Relaxed crystal structures

CoZnSb2 (P-3m1), relaxed in r2SCAN:
{"group": "P-3m1", "cell": {"a": 4.159, "c": 5.097}, "sites": [["Co", "1a", 0, 0, 0], ["Zn", "1b", 0, 0, 0.5], ["Sb", "2d", "1/3", "2/3", 0.2024]]}

LiNiBi2 (P-3m1), relaxed in r2SCAN:
{"group": "P-3m1", "cell": {"a": 4.164, "c": 5.806}, "sites": [["Li", "1a", 0, 0, 0], ["Ni", "1b", 0, 0, 0.5], ["Bi", "2d", "1/3", "2/3", 0.2955]]}

MgNiSb2 (P-3m1), relaxed in r2SCAN:
{"group": "P-3m1", "cell": {"a": 4.161, "c": 5.645}, "sites": [["Ni", "1a", 0, 0, 0], ["Mg", "1b", 0, 0, 0.5], ["Sb", "2d", "1/3", "2/3", 0.1943]]}
